Relaxed structures from a DFT study of these cases:
- a 2-atom Ti cluster on α-cristobalite SiO2(101) with 4.9 single silanols per nm²
- a single Ti adatom on α-cristobalite SiO2(101) with 4.9 single silanols per nm²
- a 3-atom Ti cluster on α-cristobalite SiO2(101) with 4.9 single silanols per nm²
- a 4-atom Ti cluster on α-cristobalite SiO2(101) with 4.9 single silanols per nm²
- a 5-atom Ti cluster on α-cristobalite SiO2(101) with 4.9 single silanols per nm²
- a 6-atom Ti cluster on α-cristobalite SiO2(101) with 4.9 single silanols per nm²

They can include metastable forms and reference structures, such as a clean host or a free molecule. Learned potentials proposed many of the starting structures, and made any amorphous part.

A slab (H16O64Si32Ti6, net moment 2 μB), relaxed in r2SCAN+rVV10 with the first 40 atoms held:
118
Lattice="12.8567 0 0 -2.0524 12.6918 0 0 0 26.8" pbc="T T F"
H 7.08 2.814 2
H 3.353 5.987 2
H -0.375 9.16 2
H 8.755 12.333 2
H 1.73 0.184 2.474
H 10.859 3.357 2.474
H 7.132 6.53 2.474
H 3.405 9.703 2.474
O 5.86 1.102 3.332
O 2.133 4.275 3.332
O 11.262 7.448 3.332
O 7.535 10.621 3.332
Si 6.589 2.542 3.355
Si 2.862 5.715 3.355
Si -0.866 8.888 3.355
Si 8.264 12.061 3.355
Si 2.254 0.294 3.843
O 9.267 0.518 3.774
Si 11.383 3.467 3.843
O 5.539 3.691 3.774
Si 7.656 6.64 3.843
O 1.812 6.864 3.774
Si 3.929 9.813 3.843
O 10.941 10.037 3.774
O 0 2.816 3.898
O 9.129 5.989 3.898
O 5.402 9.162 3.898
O 1.675 12.335 3.898
Si 5.232 0.017 4.345
O 2.383 1.84 4.29
Si 1.505 3.19 4.345
O 11.512 5.013 4.29
Si 10.634 6.363 4.345
O 7.785 8.186 4.29
Si 6.907 9.536 4.345
O 4.058 11.359 4.29
O 7.806 2.578 4.414
O 4.078 5.75 4.414
O 0.351 8.923 4.414
O 9.48 12.096 4.414
Si 9.101 1.718 4.849
Si 5.372 4.893 4.839
Si 1.648 8.067 4.826
Si 10.781 11.241 4.847
O 10.411 2.666 4.866
O 6.68 5.843 4.867
O 2.952 9.022 4.864
O -0.773 12.195 4.866
O 5.232 0.644 5.842
O 1.529 3.814 5.839
O 10.769 6.963 5.843
O 6.946 10.113 5.861
O 8.875 1.123 6.331
O 5.128 4.295 6.316
O 1.416 7.431 6.275
O 10.598 10.669 6.346
O 9.47 5.189 7.226
Si 0.996 3.569 7.341
Si 10.19 6.629 7.313
Si 4.768 0.336 7.356
O 0.398 2.066 7.416
O 5.614 8.417 7.366
Si 6.397 9.824 7.354
O 1.998 11.59 7.394
O 9.086 7.788 7.616
O 7.293 3.797 7.713
Si 2.041 7.561 7.743
O 11.023 0.643 7.77
Si 9.529 1.256 7.805
Si 5.828 4.443 7.764
O -0.062 4.68 7.787
O 3.507 6.872 7.794
Si -1.632 10.786 7.832
O 5.39 11.005 7.779
O 3.69 1.452 7.856
O -0.152 10.154 7.889
O 5.92 5.977 8.238
O 2.233 9.109 8.189
O 9.633 2.797 8.27
Si 8.765 4.165 8.265
Si 4.976 7.29 8.329
O 6.021 0.415 8.364
Si 12.485 0.997 8.359
O 2.288 3.671 8.364
O 7.625 9.786 8.427
Si 1.367 10.463 8.359
O -1.569 12.313 8.353
O 11.276 6.686 8.527
Si 8.966 8.953 8.719
O 8.617 0.437 8.849
Si 3.563 2.757 8.772
O 4.916 3.61 8.813
O 1.022 6.854 8.755
O 10.275 9.891 8.799
Si 5.238 12.214 8.849
Si -0.332 5.626 9.146
H 11.341 3.518 9.654
O 8.598 4.824 9.739
O 12.243 1.605 9.844
O 4.95 7.884 9.839
O 11.244 4.45 9.912
O 1.47 11.015 9.883
H 9.467 4.803 10.183
O 9.046 8.247 10.216
H 0.071 2.108 10.325
O 3.121 2.486 10.348
O 5.042 11.687 10.36
H 4.516 7.345 10.518
H 8.353 7.622 10.462
H 4.369 11.023 10.526
H 1.088 10.458 10.578
Ti 11.217 7.547 10.722
Ti 1.902 4.34 10.848
Ti 1.098 6.943 10.805
H 3.688 1.995 10.951
Ti -0.506 5.054 11.577
Ti 1.733 5.503 12.943
Ti -0.292 7.457 12.912

A slab (H16O64Si32Ti6, net moment 2 μB), relaxed in r2SCAN+rVV10 with the first 40 atoms held:
118
Lattice="12.8567 0 0 -2.0524 12.6918 0 0 0 26.8" pbc="T T F"
H 7.08 2.814 2
H 3.353 5.987 2
H -0.375 9.16 2
H 8.755 12.333 2
H 1.73 0.184 2.474
H 10.859 3.357 2.474
H 7.132 6.53 2.474
H 3.405 9.703 2.474
O 5.86 1.102 3.332
O 2.133 4.275 3.332
O 11.262 7.448 3.332
O 7.535 10.621 3.332
Si 6.589 2.542 3.355
Si 2.862 5.715 3.355
Si -0.866 8.888 3.355
Si 8.264 12.061 3.355
Si 2.254 0.294 3.843
O 9.267 0.518 3.774
Si 11.383 3.467 3.843
O 5.539 3.691 3.774
Si 7.656 6.64 3.843
O 1.812 6.864 3.774
Si 3.929 9.813 3.843
O 10.941 10.037 3.774
O 0 2.816 3.898
O 9.129 5.989 3.898
O 5.402 9.162 3.898
O 1.675 12.335 3.898
Si 5.232 0.017 4.345
O 2.383 1.84 4.29
Si 1.505 3.19 4.345
O 11.512 5.013 4.29
Si 10.634 6.363 4.345
O 7.785 8.186 4.29
Si 6.907 9.536 4.345
O 4.058 11.359 4.29
O 7.806 2.578 4.414
O 4.078 5.75 4.414
O 0.351 8.923 4.414
O 9.48 12.096 4.414
Si 5.371 4.894 4.837
Si 1.647 8.064 4.837
Si 9.099 1.718 4.85
O 10.41 2.664 4.868
O 6.68 5.842 4.868
O 2.953 9.018 4.862
Si 10.784 11.241 4.851
O -0.774 12.2 4.864
O 5.242 0.689 5.82
O 1.53 3.803 5.84
O 10.742 6.96 5.845
O 6.955 10.11 5.86
O 8.851 1.124 6.331
O 5.109 4.305 6.315
O 1.419 7.444 6.297
O 10.636 10.675 6.358
O 1.908 11.617 7.232
Si 4.688 0.358 7.295
Si 0.952 3.626 7.334
O 9.424 5.23 7.282
Si 10.152 6.67 7.319
O 5.578 8.416 7.339
Si 6.363 9.821 7.333
O 0.259 2.167 7.444
O 9.062 7.852 7.596
O 7.257 3.82 7.73
O -0.035 4.824 7.71
O 5.347 11.01 7.716
O 10.949 0.642 7.829
Si 9.458 1.257 7.825
O 3.617 1.478 7.789
Si 5.787 4.451 7.771
Si 2.001 7.623 7.785
O 3.457 6.91 7.884
Si -1.658 10.851 7.868
O -0.18 10.236 8.048
O 2.233 9.189 8.142
O 9.559 2.798 8.293
Si 8.722 4.187 8.304
O 5.866 5.984 8.257
Si 4.951 7.314 8.343
Si 1.379 10.545 8.333
O -1.606 12.395 8.329
O 5.906 0.397 8.354
Si 12.411 1.053 8.392
O 2.236 3.687 8.374
O 11.237 6.756 8.526
O 7.551 9.797 8.451
Si 3.511 2.756 8.748
Si 8.928 8.999 8.717
O 8.505 0.432 8.842
O 4.87 3.599 8.8
O 0.96 6.99 8.823
O 10.196 9.985 8.808
Si 5.131 12.2 8.788
Si -0.373 5.68 9.113
H 11.303 3.541 9.47
O 11.193 4.465 9.745
O 8.502 4.822 9.783
O 5.007 7.952 9.841
O 1.575 11.142 9.828
O 12.188 1.626 9.888
O 8.994 8.27 10.205
H 2.477 11.173 10.172
O 4.717 11.59 10.24
H -0.025 2.235 10.331
O 3.073 2.445 10.313
H 9.339 4.836 10.273
H 8.29 7.647 10.429
H 4.583 7.431 10.539
H 5.205 10.829 10.565
Ti 1.832 4.285 10.795
Ti 11.101 7.45 10.789
H 3.621 1.935 10.916
Ti 0.983 6.87 10.894
Ti -0.6 4.912 11.492
Ti 1.578 5.357 12.959
Ti -0.572 7.105 13.026

A slab (H16O64Si32Ti6, net moment 4 μB), relaxed in r2SCAN+rVV10 with the first 40 atoms held:
118
Lattice="12.8567 0 0 -2.0524 12.6918 0 0 0 26.8" pbc="T T F"
H 7.08 2.814 2
H 3.353 5.987 2
H -0.375 9.16 2
H 8.755 12.333 2
H 1.73 0.184 2.474
H 10.859 3.357 2.474
H 7.132 6.53 2.474
H 3.405 9.703 2.474
O 5.86 1.102 3.332
O 2.133 4.275 3.332
O 11.262 7.448 3.332
O 7.535 10.621 3.332
Si 6.589 2.542 3.355
Si 2.862 5.715 3.355
Si -0.866 8.888 3.355
Si 8.264 12.061 3.355
Si 2.254 0.294 3.843
O 9.267 0.518 3.774
Si 11.383 3.467 3.843
O 5.539 3.691 3.774
Si 7.656 6.64 3.843
O 1.812 6.864 3.774
Si 3.929 9.813 3.843
O 10.941 10.037 3.774
O 0 2.816 3.898
O 9.129 5.989 3.898
O 5.402 9.162 3.898
O 1.675 12.335 3.898
Si 5.232 0.017 4.345
O 2.383 1.84 4.29
Si 1.505 3.19 4.345
O 11.512 5.013 4.29
Si 10.634 6.363 4.345
O 7.785 8.186 4.29
Si 6.907 9.536 4.345
O 4.058 11.359 4.29
O 7.806 2.578 4.414
O 4.078 5.75 4.414
O 0.351 8.923 4.414
O 9.48 12.096 4.414
Si 9.096 1.714 4.838
Si 1.656 8.071 4.839
O 10.402 2.673 4.871
Si 5.378 4.888 4.855
O 6.68 5.848 4.866
O 2.958 9.022 4.863
Si 10.779 11.236 4.853
O -0.777 12.196 4.864
O 5.28 0.692 5.812
O 1.49 3.888 5.818
O 6.967 10.173 5.826
O 10.612 6.925 5.855
O 8.847 1.069 6.293
O 5.217 4.284 6.345
O 1.496 7.494 6.335
O 10.625 10.63 6.345
O 0.431 2.002 7.214
O 2.17 11.479 7.205
Si 4.866 0.269 7.312
Si 1.142 3.446 7.332
Si 6.567 9.801 7.343
Si 10.287 6.658 7.409
O 6.033 8.277 7.351
O 11.101 0.512 7.533
Si 9.611 1.107 7.711
O 9.62 5.206 7.66
O 3.742 7.038 7.703
O 7.4 3.773 7.796
Si 5.874 4.321 7.827
Si 2.238 7.608 7.767
O -0.043 10.177 7.798
Si -1.543 10.762 7.807
O 3.762 1.264 7.92
O 9.251 7.769 7.928
O 5.427 10.812 7.857
O 0.087 4.436 8.12
Si 12.527 0.944 8.176
O 9.747 2.644 8.197
O 2.46 3.474 8.238
O 11.681 6.782 8.213
O 6.158 0.319 8.275
Si 5.22 7.272 8.312
O 2.282 9.116 8.331
O 7.851 9.953 8.309
Si 1.464 10.503 8.285
O -1.468 12.305 8.285
Si 8.881 3.979 8.392
O 5.964 5.843 8.374
O 8.76 0.258 8.782
O 5 3.42 8.829
O 1.409 6.677 8.782
Si 5.324 12.108 8.831
Si 3.623 2.55 8.915
Si 0.005 5.91 8.874
Si 9.071 9.064 8.883
O 10.433 9.928 8.873
O 12.275 1.616 9.609
O 5.23 7.965 9.786
O 1.56 11.145 9.776
H 1.189 12.023 9.925
O 8.85 4.144 10.039
O 3.253 2.112 10.395
Ti -0.229 3.474 10.449
H 8.67 5.002 10.445
O -0.301 5.561 10.399
O 8.779 8.603 10.409
O 5.096 11.697 10.376
H 4.741 7.544 10.496
H 4.229 11.354 10.609
H 7.867 8.646 10.706
Ti 12.296 1.102 11.55
Ti 1.859 2.304 11.73
Ti 10.285 3.28 11.695
H 0.905 3.934 11.98
Ti 11.508 5.329 12.083
H 9.684 5.113 12.24
H 0.694 1.385 13.001
Ti -0.415 3.106 13.105

A slab (H16O64Si32Ti6, net moment 2 μB), relaxed in PBEsol with the first 40 atoms held:
118
Lattice="12.8567 0 0 -2.0524 12.6918 0 0 0 26.8" pbc="T T F"
H 7.08 2.814 2
H 3.353 5.987 2
H -0.375 9.16 2
H 8.755 12.333 2
H 1.73 0.184 2.474
H 10.859 3.357 2.474
H 7.132 6.53 2.474
H 3.405 9.703 2.474
O 5.86 1.102 3.332
O 2.133 4.275 3.332
O 11.262 7.448 3.332
O 7.535 10.621 3.332
Si 6.589 2.542 3.355
Si 2.862 5.715 3.355
Si -0.866 8.888 3.355
Si 8.264 12.061 3.355
Si 2.254 0.294 3.843
O 9.267 0.518 3.774
Si 11.383 3.467 3.843
O 5.539 3.691 3.774
Si 7.656 6.64 3.843
O 1.812 6.864 3.774
Si 3.929 9.813 3.843
O 10.941 10.037 3.774
O 0 2.816 3.898
O 9.129 5.989 3.898
O 5.402 9.162 3.898
O 1.675 12.335 3.898
Si 5.232 0.017 4.345
O 2.383 1.84 4.29
Si 1.505 3.19 4.345
O 11.512 5.013 4.29
Si 10.634 6.363 4.345
O 7.785 8.186 4.29
Si 6.907 9.536 4.345
O 4.058 11.359 4.29
O 7.806 2.578 4.414
O 4.078 5.75 4.414
O 0.351 8.923 4.414
O 9.48 12.096 4.414
Si 1.652 8.07 4.831
Si 9.104 1.717 4.862
O 10.418 2.666 4.883
Si 5.376 4.892 4.853
O 6.686 5.845 4.883
O 2.959 9.026 4.882
Si 10.783 11.24 4.86
O -0.765 12.195 4.883
O 1.533 3.824 5.842
O 5.201 0.619 5.866
O 10.79 6.957 5.855
O 6.948 10.088 5.882
O 5.141 4.298 6.343
O 1.403 7.432 6.281
O 8.876 1.124 6.353
O 10.591 10.685 6.373
O 9.458 5.183 7.21
Si 1 3.547 7.345
Si 10.202 6.616 7.329
Si 4.786 0.337 7.41
O 0.439 2.024 7.391
O 5.599 8.432 7.449
Si 6.421 9.82 7.398
O 2.04 11.577 7.523
O 9.106 7.789 7.629
O 11.04 0.646 7.788
Si 9.543 1.269 7.83
O 7.296 3.793 7.785
Si 5.831 4.457 7.805
O -0.097 4.624 7.804
O 3.512 6.84 7.78
Si 2.041 7.533 7.751
O 5.43 11.026 7.813
O 3.703 1.448 7.94
O -0.145 10.151 7.895
Si -1.629 10.792 7.865
O 9.657 2.812 8.296
Si 8.781 4.182 8.302
O 5.939 5.993 8.287
O 2.228 9.071 8.254
O 6.071 0.459 8.38
Si 12.504 1.004 8.377
O 2.282 3.676 8.38
Si 4.954 7.285 8.389
Si 1.36 10.432 8.443
O -1.555 12.313 8.424
O 7.65 9.771 8.479
O 11.274 6.649 8.575
O 1.022 6.786 8.74
Si 3.557 2.778 8.834
Si 8.999 8.928 8.768
O 8.658 0.453 8.909
O 4.913 3.638 8.871
O 10.29 9.899 8.853
Si 5.269 12.235 8.889
Si -0.313 5.577 9.175
H 11.415 3.444 9.745
O 12.264 1.681 9.848
O 8.698 4.867 9.778
O 4.849 7.831 9.92
O 11.267 4.396 9.97
O 1.409 10.913 10.001
H 9.622 4.777 10.153
H 0.146 2.101 10.348
O 9.107 8.181 10.254
O 3.094 2.567 10.428
H 8.509 7.418 10.391
O 5.046 11.719 10.408
H 4.355 7.264 10.552
H 0.954 10.323 10.642
H 4.334 11.077 10.565
Ti 11.324 7.467 10.739
Ti 1.04 7.012 10.783
Ti 1.879 4.449 10.9
H 3.696 2.146 11.065
Ti -0.537 5.118 11.61
Ti 1.604 5.724 12.968
Ti -0.17 7.303 13.056

A slab (H16O64Si32Ti6, net moment 2 μB), relaxed in rev-vdW-DF2 with the first 40 atoms held:
118
Lattice="12.8567 0 0 -2.0524 12.6918 0 0 0 26.8" pbc="T T F"
H 7.08 2.814 2
H 3.353 5.987 2
H -0.375 9.16 2
H 8.755 12.333 2
H 1.73 0.184 2.474
H 10.859 3.357 2.474
H 7.132 6.53 2.474
H 3.405 9.703 2.474
O 5.86 1.102 3.332
O 2.133 4.275 3.332
O 11.262 7.448 3.332
O 7.535 10.621 3.332
Si 6.589 2.542 3.355
Si 2.862 5.715 3.355
Si -0.866 8.888 3.355
Si 8.264 12.061 3.355
Si 2.254 0.294 3.843
O 9.267 0.518 3.774
Si 11.383 3.467 3.843
O 5.539 3.691 3.774
Si 7.656 6.64 3.843
O 1.812 6.864 3.774
Si 3.929 9.813 3.843
O 10.941 10.037 3.774
O 0 2.816 3.898
O 9.129 5.989 3.898
O 5.402 9.162 3.898
O 1.675 12.335 3.898
Si 5.232 0.017 4.345
O 2.383 1.84 4.29
Si 1.505 3.19 4.345
O 11.512 5.013 4.29
Si 10.634 6.363 4.345
O 7.785 8.186 4.29
Si 6.907 9.536 4.345
O 4.058 11.359 4.29
O 7.806 2.578 4.414
O 4.078 5.75 4.414
O 0.351 8.923 4.414
O 9.48 12.096 4.414
Si 1.65 8.065 4.844
Si 9.102 1.713 4.867
O 10.418 2.666 4.893
Si 5.373 4.889 4.859
O 6.688 5.844 4.893
O 2.96 9.024 4.891
Si 10.782 11.237 4.864
O -0.764 12.196 4.893
O 1.527 3.839 5.839
O 5.218 0.654 5.854
O 10.77 6.962 5.859
O 6.954 10.119 5.873
O 5.122 4.277 6.343
O 1.408 7.418 6.298
O 8.865 1.098 6.352
O 10.591 10.653 6.37
Si 0.991 3.574 7.345
O 9.455 5.186 7.251
Si 10.188 6.632 7.342
Si 4.763 0.348 7.383
O 0.394 2.057 7.39
O 5.617 8.409 7.381
Si 6.399 9.828 7.375
O 2.008 11.581 7.422
O 9.082 7.803 7.645
O 7.296 3.746 7.749
O 11.036 0.602 7.79
Si 9.536 1.23 7.831
Si 5.832 4.419 7.8
O -0.082 4.673 7.814
O 3.521 6.828 7.814
Si 2.053 7.539 7.77
O 5.371 11.007 7.796
O 3.666 1.447 7.913
O -0.141 10.107 7.916
Si -1.62 10.772 7.86
O 2.272 9.092 8.228
O 9.666 2.778 8.292
Si 8.774 4.143 8.303
O 5.961 5.965 8.27
O 6.026 0.445 8.392
Si 12.507 0.982 8.36
O 2.276 3.683 8.377
Si 4.993 7.273 8.356
Si 1.381 10.443 8.392
O -1.511 12.311 8.374
O 7.618 9.802 8.474
O 11.267 6.69 8.579
Si 3.538 2.768 8.832
O 1.028 6.842 8.795
Si 8.965 8.957 8.776
O 8.633 0.417 8.904
O 4.911 3.611 8.878
O 10.273 9.916 8.86
Si 5.229 12.213 8.888
Si -0.33 5.621 9.191
H 11.412 3.461 9.741
O 8.607 4.787 9.796
O 12.268 1.614 9.857
O 4.956 7.867 9.88
O 1.473 10.992 9.935
O 11.26 4.408 9.966
H 9.495 4.758 10.23
O 9.052 8.242 10.281
H 0.166 1.904 10.41
O 3.071 2.518 10.422
O 5.005 11.683 10.407
H 8.373 7.574 10.493
H 4.523 7.312 10.56
H 1.017 10.451 10.614
H 4.244 11.102 10.569
Ti 11.287 7.511 10.814
Ti 1.033 7.005 10.857
H 3.667 2.052 11.036
Ti 1.867 4.447 11.012
Ti -0.584 5.133 11.646
Ti 1.555 5.711 13.07
Ti -0.238 7.328 13.121
